Relaxed structures from a DFT study of Mn on Al's site at the 1/2⟨110⟩ edge dislocation in Al (Fm-3m)

They can include metastable forms and reference structures, such as a clean host or a free molecule. Learned potentials proposed many of the starting structures, and made any amorphous part.

The defect in the dipole's cell (Al743Mn, net moment 1.2 μB), relaxed in PBEsol with the first 504 atoms held:
744
Lattice="44.2214 0 0 0.0733 27.8419 2.4589 0 0 9.8355" pbc="T T T"
Al 5.705 1.381 0.748
Al 17.616 1.38 0.744
Al 8.663 1.494 0.717
Al 11.652 1.538 0.703
Al 14.649 1.497 0.713
Al 26.454 0.918 0.82
Al 23.516 1.069 0.798
Al 44.054 1.094 0.795
Al 2.763 1.239 0.775
Al 20.571 1.227 0.774
Al 29.549 7.71 0.784
Al 32.38 7.662 0.786
Al 35.214 7.672 0.785
Al 38.047 7.735 0.78
Al 26.724 7.805 0.781
Al 40.875 7.838 0.775
Al 23.913 7.932 0.781
Al 43.688 7.966 0.775
Al 2.254 8.104 0.787
Al 21.132 8.079 0.795
Al 18.395 8.247 0.841
Al 4.997 8.258 0.827
Al 7.69 8.405 0.917
Al 15.707 8.394 0.939
Al 10.361 8.413 1.019
Al 13.035 8.398 1.031
Al 7.086 3.719 1.524
Al 16.238 3.718 1.517
Al 10.112 3.793 1.476
Al 13.195 3.79 1.47
Al 33.798 3.027 1.644
Al 27.994 3.139 1.628
Al 30.898 3.052 1.641
Al 36.697 3.073 1.636
Al 39.597 3.172 1.621
Al 25.085 3.265 1.61
Al 42.499 3.298 1.605
Al 1.188 3.435 1.587
Al 22.164 3.411 1.589
Al 4.118 3.578 1.564
Al 19.221 3.568 1.561
Al 28.193 10.083 1.593
Al 25.406 10.202 1.598
Al 42.198 10.234 1.595
Al 0.751 10.38 1.605
Al 22.637 10.352 1.61
Al 3.505 10.539 1.625
Al 19.889 10.521 1.634
Al 22.864 17.443 1.628
Al 3.306 17.599 1.646
Al 20.097 17.596 1.641
Al 6.101 17.719 1.649
Al 17.312 17.719 1.646
Al 8.904 17.8 1.65
Al 11.71 17.828 1.65
Al 14.514 17.8 1.649
Al 6.241 10.697 1.658
Al 17.155 10.689 1.668
Al 8.977 10.79 1.696
Al 11.7 10.8 1.716
Al 14.421 10.78 1.704
Al 11.655 6.036 2.095
Al 8.524 6.027 2.199
Al 14.783 6.018 2.173
Al 5.454 5.922 2.335
Al 17.883 5.912 2.322
Al 32.364 5.342 2.441
Al 29.497 5.393 2.436
Al 35.23 5.352 2.439
Al 38.097 5.42 2.431
Al 26.625 5.492 2.425
Al 40.967 5.527 2.42
Al 23.745 5.62 2.411
Al 43.842 5.652 2.407
Al 2.512 5.784 2.388
Al 20.845 5.761 2.386
Al 24.095 12.63 2.425
Al 2.047 12.819 2.445
Al 21.346 12.799 2.448
Al 1.468 26.739 2.443
Al 22.008 26.727 2.445
Al 4.394 26.88 2.424
Al 19.069 26.879 2.423
Al 7.321 27.003 2.404
Al 16.133 27.007 2.401
Al 4.802 12.976 2.467
Al 18.598 12.964 2.473
Al 7.563 13.094 2.491
Al 10.326 13.146 2.512
Al 13.083 13.143 2.515
Al 15.841 13.085 2.497
Al 21.592 19.866 2.459
Al 4.633 19.992 2.464
Al 18.784 19.995 2.46
Al 7.463 20.091 2.46
Al 10.297 20.148 2.455
Al 13.13 20.15 2.454
Al 15.961 20.096 2.456
Al 24.955 26.569 2.469
Al 22.045 1.147 3.245
Al 1.297 1.166 3.244
Al 4.233 1.311 3.221
Al 19.095 1.305 3.219
Al 7.181 1.444 3.191
Al 16.135 1.446 3.186
Al 10.153 1.526 3.166
Al 13.155 1.528 3.164
Al 30.964 7.679 3.245
Al 33.797 7.66 3.245
Al 36.631 7.697 3.241
Al 28.135 7.753 3.241
Al 39.463 7.782 3.236
Al 25.316 7.866 3.239
Al 42.284 7.9 3.233
Al 0.865 8.034 3.237
Al 22.517 8.003 3.244
Al 27.922 0.852 3.29
Al 24.986 0.992 3.268
Al 42.591 1.023 3.263
Al 3.632 8.179 3.261
Al 19.757 8.16 3.271
Al 6.349 8.34 3.325
Al 17.047 8.333 3.343
Al 22.78 15.08 3.26
Al 20.027 15.244 3.281
Al 3.373 15.255 3.282
Al 6.145 15.385 3.292
Al 17.263 15.379 3.293
Al 8.927 15.467 3.3
Al 11.709 15.494 3.305
Al 14.488 15.464 3.302
Al 23.22 22.108 3.301
Al 3.112 22.243 3.283
Al 20.329 22.245 3.282
Al 5.983 22.359 3.272
Al 8.851 22.444 3.263
Al 14.583 22.448 3.261
Al 17.453 22.364 3.269
Al 11.717 22.477 3.258
Al 9.027 8.428 3.433
Al 11.697 8.394 3.499
Al 14.37 8.41 3.452
Al 11.652 3.796 3.923
Al 2.65 3.506 4.036
Al 20.697 3.488 4.035
Al 17.735 3.647 4
Al 5.596 3.651 4.005
Al 8.59 3.769 3.958
Al 14.726 3.768 3.95
Al 32.348 3.03 4.102
Al 35.247 3.042 4.1
Al 29.447 3.089 4.094
Al 38.147 3.118 4.088
Al 26.541 3.199 4.078
Al 41.047 3.233 4.072
Al 23.627 3.337 4.059
Al 43.952 3.366 4.055
Al 26.798 10.138 4.054
Al 24.019 10.274 4.062
Al 43.587 10.305 4.057
Al 21.261 10.434 4.079
Al 2.13 10.458 4.072
Al 4.874 10.62 4.099
Al 18.521 10.609 4.109
Al 15.787 10.747 4.146
Al 7.609 10.757 4.136
Al 21.483 17.522 4.095
Al 4.702 17.663 4.107
Al 18.706 17.662 4.103
Al 7.502 17.765 4.108
Al 10.307 17.821 4.109
Al 13.113 17.821 4.108
Al 15.914 17.766 4.107
Al 24.828 24.307 4.126
Al 1.567 24.467 4.101
Al 21.895 24.46 4.102
Al 4.472 24.598 4.084
Al 18.979 24.6 4.082
Al 7.372 24.71 4.068
Al 16.072 24.715 4.065
Al 10.271 24.779 4.057
Al 13.17 24.782 4.056
Al 10.341 10.801 4.169
Al 13.059 10.794 4.173
Al 10.096 6.039 4.586
Al 13.213 6.032 4.57
Al 6.968 5.985 4.738
Al 16.353 5.978 4.715
Al 19.376 5.836 4.822
Al 3.973 5.853 4.828
Al 11.724 27.094 4.846
Al 33.797 5.339 4.899
Al 28.062 5.438 4.89
Al 30.931 5.361 4.898
Al 36.663 5.38 4.894
Al 39.532 5.47 4.885
Al 25.187 5.554 4.878
Al 42.403 5.588 4.873
Al 1.063 5.718 4.858
Al 22.299 5.689 4.859
Al 25.473 12.552 4.875
Al 0.669 12.738 4.894
Al 22.72 12.714 4.894
Al 3.424 12.899 4.914
Al 19.973 12.884 4.919
Al 6.181 13.042 4.938
Al 17.221 13.032 4.944
Al 22.986 19.793 4.912
Al 3.223 19.931 4.925
Al 20.191 19.933 4.919
Al 6.047 20.046 4.921
Al 17.374 20.05 4.917
Al 8.88 20.126 4.916
Al 14.546 20.129 4.914
Al 11.713 20.156 4.913
Al 23.481 26.648 4.915
Al 44.226 26.667 4.911
Al 2.931 26.811 4.892
Al 20.538 26.804 4.893
Al 5.857 26.946 4.872
Al 17.601 26.947 4.871
Al 8.787 27.05 4.854
Al 14.664 27.054 4.852
Al 8.945 13.128 4.961
Al 14.462 13.121 4.967
Al 11.705 13.151 4.976
Al 8.663 1.494 5.635
Al 11.652 1.538 5.621
Al 14.649 1.497 5.631
Al 26.454 0.919 5.738
Al 23.516 1.069 5.716
Al 44.054 1.094 5.713
Al 2.763 1.239 5.692
Al 20.571 1.227 5.692
Al 5.705 1.381 5.666
Al 17.616 1.38 5.662
Al 29.549 7.71 5.702
Al 32.38 7.662 5.704
Al 35.214 7.672 5.702
Al 38.047 7.735 5.698
Al 26.724 7.805 5.698
Al 40.875 7.838 5.693
Al 23.913 7.932 5.698
Al 43.688 7.966 5.693
Al 2.254 8.104 5.704
Al 21.132 8.079 5.712
Al 4.997 8.258 5.745
Al 24.154 14.994 5.707
Al 1.99 15.178 5.734
Al 21.405 15.164 5.73
Al 4.758 15.325 5.746
Al 18.647 15.317 5.747
Al 21.772 22.178 5.749
Al 4.548 22.304 5.736
Al 18.89 22.308 5.734
Al 7.418 22.407 5.726
Al 16.018 22.412 5.723
Al 10.284 22.468 5.719
Al 13.15 22.47 5.718
Al 18.395 8.247 5.759
Al 7.69 8.405 5.835
Al 7.536 15.433 5.756
Al 15.876 15.428 5.757
Al 10.318 15.488 5.762
Al 13.099 15.486 5.763
Al 10.361 8.413 5.937
Al 13.035 8.397 5.948
Al 15.707 8.394 5.856
Al 7.086 3.719 6.442
Al 16.238 3.718 6.435
Al 10.112 3.792 6.393
Al 13.195 3.789 6.388
Al 27.994 3.139 6.546
Al 39.597 3.172 6.539
Al 25.085 3.265 6.528
Al 42.499 3.298 6.522
Al 1.188 3.435 6.505
Al 22.164 3.411 6.507
Al 4.118 3.578 6.481
Al 19.221 3.568 6.479
Al 28.193 10.083 6.511
Al 25.406 10.202 6.516
Al 42.198 10.234 6.512
Al 0.751 10.38 6.522
Al 22.637 10.352 6.528
Al 3.505 10.539 6.543
Al 22.864 17.443 6.545
Al 20.435 24.532 6.55
Al 5.922 24.658 6.534
Al 17.525 24.662 6.532
Al 8.822 24.752 6.52
Al 11.72 24.79 6.514
Al 14.621 24.756 6.518
Al 33.798 3.027 6.561
Al 30.898 3.052 6.558
Al 36.697 3.073 6.554
Al 19.889 10.521 6.552
Al 6.241 10.697 6.576
Al 17.155 10.689 6.586
Al 8.977 10.79 6.614
Al 11.7 10.8 6.634
Al 14.421 10.78 6.622
Al 3.306 17.599 6.564
Al 20.097 17.596 6.559
Al 6.101 17.719 6.567
Al 17.312 17.719 6.564
Al 8.904 17.8 6.567
Al 11.71 17.828 6.567
Al 14.514 17.8 6.566
Al 23.359 24.385 6.572
Al 3.02 24.534 6.551
Al 11.655 6.036 7.013
Al 8.525 6.027 7.116
Al 14.782 6.018 7.09
Al 17.883 5.912 7.24
Al 38.097 5.42 7.349
Al 26.625 5.492 7.343
Al 40.967 5.527 7.338
Al 23.745 5.62 7.328
Al 43.842 5.652 7.325
Al 2.512 5.784 7.306
Al 20.845 5.761 7.304
Al 5.454 5.922 7.253
Al 24.095 12.63 7.343
Al 4.394 26.88 7.342
Al 19.069 26.879 7.341
Al 7.321 27.003 7.321
Al 16.133 27.007 7.319
Al 10.255 27.081 7.307
Al 13.195 27.084 7.307
Al 32.364 5.342 7.358
Al 29.497 5.393 7.354
Al 35.23 5.352 7.356
Al 2.047 12.819 7.362
Al 21.346 12.799 7.365
Al 4.802 12.976 7.385
Al 18.598 12.964 7.391
Al 7.563 13.094 7.408
Al 10.326 13.146 7.43
Al 13.083 13.143 7.433
Al 15.841 13.085 7.415
Al 21.592 19.866 7.376
Al 4.633 19.992 7.382
Al 18.784 19.995 7.377
Al 7.463 20.091 7.377
Al 10.297 20.148 7.373
Al 13.13 20.15 7.372
Al 15.961 20.096 7.374
Al 24.955 26.569 7.387
Al 1.468 26.739 7.361
Al 22.008 26.727 7.363
Al 4.233 1.311 8.139
Al 19.095 1.305 8.136
Al 7.181 1.444 8.108
Al 16.135 1.446 8.104
Al 10.153 1.526 8.083
Al 13.154 1.528 8.081
Al 27.922 0.852 8.207
Al 24.986 0.992 8.185
Al 42.591 1.023 8.18
Al 22.045 1.147 8.163
Al 1.297 1.166 8.161
Al 30.964 7.68 8.162
Al 33.797 7.66 8.162
Al 36.631 7.697 8.159
Al 28.135 7.753 8.158
Al 39.463 7.782 8.153
Al 25.316 7.866 8.156
Al 42.284 7.9 8.15
Al 0.865 8.034 8.155
Al 22.518 8.003 8.161
Al 3.632 8.179 8.178
Al 19.757 8.159 8.188
Al 6.349 8.34 8.242
Al 22.78 15.08 8.178
Al 20.027 15.244 8.198
Al 3.373 15.255 8.199
Al 6.145 15.385 8.21
Al 17.263 15.379 8.211
Al 8.927 15.467 8.218
Al 11.709 15.494 8.223
Al 14.488 15.464 8.22
Al 23.22 22.108 8.219
Al 3.112 22.243 8.201
Al 20.329 22.245 8.2
Al 5.983 22.359 8.19
Al 8.851 22.444 8.18
Al 14.583 22.448 8.178
Al 17.453 22.364 8.187
Al 11.717 22.477 8.176
Al 17.047 8.334 8.26
Al 9.026 8.428 8.35
Al 11.697 8.394 8.416
Al 14.37 8.41 8.369
Al 11.652 3.796 8.841
Al 17.735 3.647 8.917
Al 5.597 3.651 8.922
Al 8.59 3.769 8.875
Al 14.726 3.768 8.867
Al 32.348 3.03 9.02
Al 35.247 3.042 9.017
Al 29.447 3.089 9.011
Al 38.147 3.118 9.005
Al 26.541 3.199 8.996
Al 41.047 3.233 8.989
Al 23.627 3.337 8.976
Al 43.952 3.366 8.972
Al 2.649 3.506 8.953
Al 20.697 3.488 8.953
Al 26.798 10.138 8.971
Al 24.019 10.274 8.979
Al 43.587 10.305 8.975
Al 21.261 10.434 8.996
Al 2.13 10.458 8.99
Al 4.874 10.62 9.017
Al 18.522 10.609 9.026
Al 21.483 17.522 9.012
Al 4.702 17.663 9.024
Al 18.706 17.662 9.021
Al 7.502 17.765 9.025
Al 10.307 17.821 9.026
Al 13.113 17.821 9.025
Al 15.914 17.766 9.024
Al 24.828 24.307 9.044
Al 1.567 24.467 9.018
Al 21.895 24.46 9.019
Al 4.472 24.598 9.001
Al 18.979 24.6 8.999
Al 7.372 24.71 8.985
Al 16.072 24.715 8.983
Al 10.271 24.779 8.975
Al 13.17 24.782 8.974
Al 15.787 10.747 9.063
Al 7.609 10.757 9.053
Al 10.341 10.801 9.086
Al 13.059 10.794 9.09
Al 10.095 6.039 9.503
Al 13.213 6.032 9.488
Al 16.352 5.978 9.631
Al 19.376 5.836 9.739
Al 3.973 5.853 9.745
Al 6.968 5.985 9.654
Al 33.797 5.339 9.816
Al 28.062 5.438 9.807
Al 30.931 5.361 9.815
Al 36.663 5.38 9.811
Al 39.532 5.47 9.802
Al 25.187 5.554 9.795
Al 42.403 5.588 9.79
Al 1.063 5.718 9.775
Al 22.299 5.689 9.777
Al 25.473 12.552 9.792
Al 0.669 12.738 9.811
Al 22.72 12.714 9.812
Al 3.424 12.899 9.832
Al 19.973 12.884 9.837
Al 22.986 19.793 9.829
Al 3.223 19.932 9.842
Al 20.191 19.933 9.836
Al 6.047 20.046 9.838
Al 17.374 20.05 9.834
Al 8.88 20.126 9.833
Al 14.546 20.129 9.831
Al 11.713 20.156 9.83
Al 23.481 26.648 9.833
Al 44.226 26.667 9.828
Al 2.931 26.811 9.81
Al 20.538 26.804 9.81
Al 5.857 26.946 9.79
Al 17.601 26.948 9.788
Al 8.787 27.05 9.771
Al 11.724 27.094 9.764
Al 14.664 27.054 9.77
Al 6.181 13.042 9.855
Al 17.221 13.032 9.861
Al 8.945 13.128 9.878
Al 14.462 13.122 9.884
Al 11.705 13.151 9.893
Al 24.154 14.994 10.624
Al 21.405 15.164 10.648
Al 7.418 22.407 10.643
Al 16.018 22.412 10.64
Al 10.284 22.468 10.636
Al 13.15 22.47 10.635
Al 1.99 15.178 10.651
Al 4.758 15.325 10.664
Al 18.647 15.317 10.664
Al 7.536 15.433 10.673
Al 15.876 15.428 10.674
Al 10.318 15.488 10.68
Al 13.099 15.486 10.681
Al 21.772 22.178 10.667
Al 4.548 22.304 10.654
Al 18.89 22.308 10.651
Al 17.525 24.662 11.449
Al 8.822 24.751 11.437
Al 11.72 24.79 11.431
Al 14.621 24.756 11.435
Al 23.359 24.385 11.489
Al 3.02 24.534 11.468
Al 20.435 24.532 11.468
Al 5.922 24.658 11.452
Al 10.255 27.081 12.225
Al 13.195 27.084 12.224
Al 32.342 0.709 0.845
Al 35.267 0.733 0.839
Al 29.406 0.782 0.837
Al 38.197 0.825 0.824
Al 41.131 0.959 0.811
Al 30.995 10.01 1.593
Al 33.801 9.989 1.595
Al 36.602 10.027 1.595
Al 39.404 10.118 1.593
Al 31.085 17.03 1.555
Al 28.346 17.114 1.577
Al 33.798 17.072 1.561
Al 36.474 17.124 1.585
Al 39.206 17.184 1.618
Al 25.609 17.274 1.606
Al 41.965 17.318 1.63
Al 0.517 17.456 1.641
Al 32.524 19.435 2.231
Mn 35.065 19.239 2.316
Al 29.814 19.407 2.297
Al 32.409 12.326 2.402
Al 29.626 12.374 2.402
Al 35.186 12.362 2.402
Al 37.961 12.408 2.412
Al 26.854 12.481 2.41
Al 40.741 12.518 2.417
Al 43.508 12.664 2.429
Al 27.111 19.548 2.396
Al 37.621 19.496 2.393
Al 40.417 19.606 2.442
Al 24.374 19.718 2.444
Al 43.215 19.732 2.463
Al 1.807 19.864 2.466
Al 33.909 26.227 2.52
Al 30.925 26.268 2.512
Al 36.868 26.316 2.501
Al 27.926 26.413 2.493
Al 39.834 26.466 2.479
Al 42.767 26.6 2.459
Al 31.028 14.676 3.201
Al 33.789 14.695 3.199
Al 36.546 14.743 3.215
Al 28.274 14.765 3.216
Al 39.317 14.798 3.236
Al 25.525 14.912 3.236
Al 30.876 0.734 3.303
Al 33.806 0.712 3.303
Al 36.733 0.775 3.288
Al 39.662 0.888 3.274
Al 42.067 14.95 3.255
Al 0.605 15.103 3.269
Al 38.649 21.86 3.344
Al 26.151 21.961 3.347
Al 41.575 21.983 3.305
Al 0.242 22.11 3.292
Al 35.597 21.575 3.44
Al 29.203 21.818 3.463
Al 32.287 21.787 3.618
Al 29.695 17.048 4.024
Al 32.4 16.996 4.009
Al 35.123 17.079 3.959
Al 29.593 10.038 4.051
Al 32.395 9.988 4.052
Al 35.202 9.999 4.051
Al 38.007 10.063 4.053
Al 40.803 10.174 4.052
Al 37.891 17.065 4.055
Al 26.971 17.188 4.05
Al 40.606 17.236 4.084
Al 24.237 17.361 4.077
Al 43.354 17.388 4.094
Al 1.909 17.53 4.104
Al 36.959 24.011 4.147
Al 39.952 24.195 4.131
Al 42.884 24.329 4.113
Al 33.985 23.921 4.191
Al 30.823 24.038 4.208
Al 27.809 24.146 4.16
Al 33.795 19.449 4.577
Al 31.129 19.396 4.707
Al 36.405 19.324 4.755
Al 28.452 19.463 4.807
Al 31.015 12.34 4.861
Al 33.797 12.318 4.856
Al 28.237 12.42 4.866
Al 36.576 12.362 4.86
Al 39.355 12.456 4.874
Al 42.126 12.588 4.883
Al 39.072 19.513 4.878
Al 25.743 19.636 4.885
Al 41.828 19.668 4.912
Al 0.403 19.798 4.925
Al 38.343 26.381 4.937
Al 26.436 26.489 4.94
Al 41.3 26.53 4.925
Al 32.42 26.24 4.98
Al 35.39 26.273 4.966
Al 29.405 26.351 4.973
Al 38.201 0.83 5.739
Al 41.13 0.957 5.725
Al 29.649 14.711 5.668
Al 32.408 14.655 5.658
Al 35.169 14.669 5.658
Al 37.935 14.74 5.69
Al 26.896 14.832 5.686
Al 40.693 14.873 5.709
Al 43.449 15.025 5.722
Al 1.679 22.176 5.747
Al 32.341 0.711 5.765
Al 35.27 0.734 5.758
Al 29.401 0.784 5.756
Al 40.107 21.913 5.775
Al 24.679 22.036 5.779
Al 43.02 22.047 5.756
Al 37.089 21.755 5.862
Al 27.665 21.885 5.852
Al 33.968 21.736 6.043
Al 30.777 21.78 6.042
Al 33.779 17.017 6.412
Al 30.994 10.006 6.511
Al 33.8 9.989 6.511
Al 36.604 10.027 6.512
Al 39.406 10.113 6.512
Al 31.061 17.018 6.472
Al 36.502 17.036 6.456
Al 28.337 17.109 6.497
Al 39.236 17.16 6.535
Al 25.605 17.273 6.524
Al 41.975 17.313 6.55
Al 0.522 17.456 6.558
Al 35.481 24.003 6.644
Al 38.467 24.118 6.58
Al 26.315 24.228 6.599
Al 41.425 24.264 6.574
Al 0.12 24.397 6.564
Al 32.403 23.975 6.671
Al 29.319 24.073 6.654
Al 32.447 19.414 7.122
Al 29.782 19.409 7.22
Al 35.09 19.355 7.204
Al 32.407 12.318 7.32
Al 35.188 12.336 7.319
Al 29.625 12.372 7.322
Al 37.967 12.398 7.33
Al 26.854 12.482 7.33
Al 40.74 12.521 7.338
Al 43.507 12.664 7.348
Al 37.743 19.441 7.341
Al 27.098 19.547 7.316
Al 40.457 19.597 7.366
Al 24.369 19.718 7.361
Al 43.229 19.73 7.38
Al 1.81 19.864 7.385
Al 33.907 26.249 7.44
Al 30.912 26.279 7.442
Al 36.877 26.335 7.411
Al 27.922 26.413 7.417
Al 39.829 26.461 7.385
Al 42.768 26.599 7.374
Al 31.031 14.674 8.116
Al 33.79 14.65 8.111
Al 36.556 14.69 8.135
Al 28.274 14.769 8.136
Al 30.87 0.737 8.22
Al 33.804 0.711 8.224
Al 36.735 0.777 8.211
Al 39.669 0.892 8.194
Al 39.31 14.814 8.159
Al 25.524 14.912 8.154
Al 42.066 14.956 8.176
Al 0.605 15.104 8.186
Al 38.658 21.869 8.247
Al 41.581 21.989 8.22
Al 0.244 22.111 8.211
Al 26.154 21.963 8.262
Al 29.205 21.817 8.4
Al 35.596 21.756 8.41
Al 32.484 21.72 8.579
Al 32.433 16.986 8.918
Al 35.145 16.982 8.881
Al 29.713 17.057 8.945
Al 29.593 10.038 8.97
Al 32.398 9.994 8.971
Al 35.202 10.001 8.971
Al 38.005 10.069 8.972
Al 40.802 10.174 8.971
Al 37.845 17.108 8.985
Al 26.977 17.188 8.971
Al 40.584 17.251 9.008
Al 24.238 17.359 8.994
Al 43.35 17.387 9.015
Al 1.908 17.53 9.022
Al 39.965 24.207 9.038
Al 42.89 24.333 9.028
Al 30.878 23.983 9.129
Al 33.978 23.977 9.126
Al 27.806 24.146 9.08
Al 37.003 24.078 9.066
Al 31.128 19.403 9.623
Al 33.779 19.284 9.671
Al 28.453 19.463 9.736
Al 31.018 12.345 9.78
Al 33.801 12.329 9.78
Al 28.24 12.424 9.784
Al 36.573 12.368 9.787
Al 39.352 12.464 9.794
Al 42.124 12.593 9.802
Al 36.348 19.415 9.83
Al 25.743 19.634 9.802
Al 39.056 19.552 9.814
Al 41.822 19.667 9.836
Al 0.4 19.797 9.844
Al 41.304 26.534 9.839
Al 32.413 26.243 9.903
Al 29.42 26.332 9.886
Al 35.398 26.281 9.894
Al 38.361 26.402 9.861
Al 26.437 26.49 9.859
Al 29.658 14.72 10.584
Al 32.415 14.665 10.577
Al 35.17 14.72 10.593
Al 26.9 14.835 10.602
Al 37.927 14.756 10.61
Al 40.684 14.886 10.624
Al 43.446 15.028 10.64
Al 37.196 21.831 10.747
Al 40.136 21.939 10.691
Al 24.679 22.036 10.695
Al 43.024 22.048 10.674
Al 1.68 22.175 10.664
Al 27.651 21.887 10.771
Al 30.812 21.766 10.941
Al 34.157 21.586 10.979
Al 38.495 24.144 11.522
Al 26.312 24.23 11.52
Al 41.43 24.271 11.495
Al 0.119 24.396 11.483
Al 32.466 23.922 11.578
Al 35.487 23.953 11.554
Al 29.318 24.066 11.555
